Relaxed structures: P-3m1 PdTe2(0001) on Fm-3m SrTe(100)

5 cells of PdTe2(0001) on 3 of SrTe(100), with [1-100] along [001]; the film is strained by −1.2% and −4.9% in the plane and +4.3% along its normal. The learned potential PET-MAD placed the film on the substrate, for up to three pairs of terminations. DFT then relaxed up to 6 Å on each side of the interface, with the rest of the substrate held and the rest of the film rigid, and the same atoms of each slab alone.

The interface (15 Pd, 18 Sr and 48 Te atoms), relaxed in r2SCAN+rVV10:
81
Lattice="4.723 4.723 0 -9.446 4.723 0 0 0 48" pbc="T T F"
Te 0.004 0.004 7.248
Te -4.719 4.727 7.248
Te 0.004 4.727 7.248
Sr -2.355 2.364 7.374
Sr -7.078 7.087 7.374
Sr -2.355 7.087 7.374
Te -2.358 2.365 10.633
Te 2.365 2.365 10.633
Sr -9.439 4.728 10.59
Sr -4.716 4.728 10.59
Sr 0.007 4.728 10.59
Te -2.358 7.089 10.633
Te 0 0 13.94
Sr -2.361 2.361 13.94
Sr 2.361 2.361 13.94
Te -4.723 4.723 13.94
Te 0 4.723 13.94
Sr -2.361 7.085 13.94
Sr 0 0 17.279
Te -2.361 2.361 17.279
Te 2.361 2.361 17.279
Sr -4.723 4.723 17.279
Sr 0 4.723 17.279
Te -2.361 7.085 17.279
Te 0.001 0.008 20.615
Sr -2.359 2.368 20.612
Sr 2.365 2.368 20.596
Te -4.718 4.728 20.614
Te 0.003 4.731 20.618
Sr -2.359 7.092 20.596
Te -2.349 2.381 23.943
Te 2.358 2.364 23.895
Sr -4.723 4.733 23.947
Te -2.366 7.088 23.896
Sr 0.002 0.008 23.95
Sr 0 4.731 23.956
Te 0.179 1.998 27.122
Te -6.414 3.992 27.087
Te -2.704 4.879 27.111
Te 1.056 5.757 27.143
Te -5.429 7.731 27.091
Pd -4.269 3.253 28.566
Pd -0.52 4.177 28.596
Pd 3.282 5.148 28.569
Pd -7.075 6.134 28.553
Pd -3.282 7.064 28.551
Te -8.684 4.515 29.947
Te -4.898 5.451 29.947
Te -2.101 2.587 30.038
Te 1.683 3.562 30.007
Te -1.13 6.372 30.003
Te 0.064 1.945 32.466
Te -6.549 3.834 32.466
Te -2.77 4.778 32.466
Te 1.008 5.723 32.466
Te -5.604 7.612 32.466
Pd -4.363 3.186 33.91
Pd -0.585 4.131 33.91
Pd 3.194 5.075 33.91
Pd -7.197 6.02 33.91
Pd -3.418 6.965 33.91
Te -2.176 2.538 35.354
Te 1.602 3.483 35.354
Te -8.789 4.427 35.354
Te -5.01 5.372 35.354
Te -1.232 6.317 35.354
Te -0.008 1.868 37.874
Te -6.621 3.757 37.874
Te -2.842 4.702 37.874
Te 0.936 5.646 37.874
Te -5.676 7.535 37.874
Pd -4.44 3.103 39.295
Pd -0.661 4.048 39.295
Pd 3.117 4.992 39.295
Pd -7.273 5.937 39.295
Pd -3.495 6.882 39.295
Te -2.258 2.449 40.744
Te 1.52 3.394 40.744
Te -5.092 5.283 40.744
Te -1.314 6.227 40.744
Te -4.148 9.061 40.744

The strained slab of P-3m1 PdTe2(0001) alone (15 Pd and 30 Te atoms), relaxed in r2SCAN+rVV10:
45
Lattice="4.723 4.723 0 -9.446 4.723 0 0 0 26.88" pbc="T T F"
Te 0.191 2.042 6.605
Te -6.422 3.932 6.606
Te -2.644 4.876 6.605
Te 1.134 5.821 6.606
Te -5.477 7.71 6.604
Pd -4.242 3.277 8.056
Pd -0.463 4.222 8.056
Pd 3.315 5.165 8.056
Pd -7.075 6.111 8.055
Pd -3.298 7.055 8.055
Te -2.061 2.623 9.474
Te 1.716 3.567 9.475
Te -8.674 4.513 9.474
Te -4.896 5.456 9.474
Te -1.119 6.402 9.474
Te 0.106 1.96 11.998
Te -6.506 3.849 11.998
Te -2.728 4.794 11.998
Te 1.05 5.739 11.998
Te -5.562 7.628 11.998
Pd -4.321 3.202 13.442
Pd -0.542 4.146 13.442
Pd 3.236 5.091 13.442
Pd -7.155 6.036 13.442
Pd -3.376 6.98 13.442
Te -2.134 2.554 14.886
Te 1.644 3.498 14.886
Te -8.746 4.443 14.886
Te -4.968 5.388 14.886
Te -1.19 6.332 14.886
Te 0.034 1.883 17.406
Te -6.578 3.772 17.406
Te -2.8 4.717 17.406
Te 0.978 5.662 17.406
Te -5.634 7.551 17.406
Pd -4.397 3.119 18.827
Pd -0.619 4.064 18.827
Pd 3.159 5.008 18.827
Pd -7.231 5.953 18.827
Pd -3.453 6.897 18.827
Te -2.216 2.465 20.276
Te 1.562 3.409 20.276
Te -5.05 5.298 20.276
Te -1.272 6.243 20.276
Te -4.105 9.077 20.276
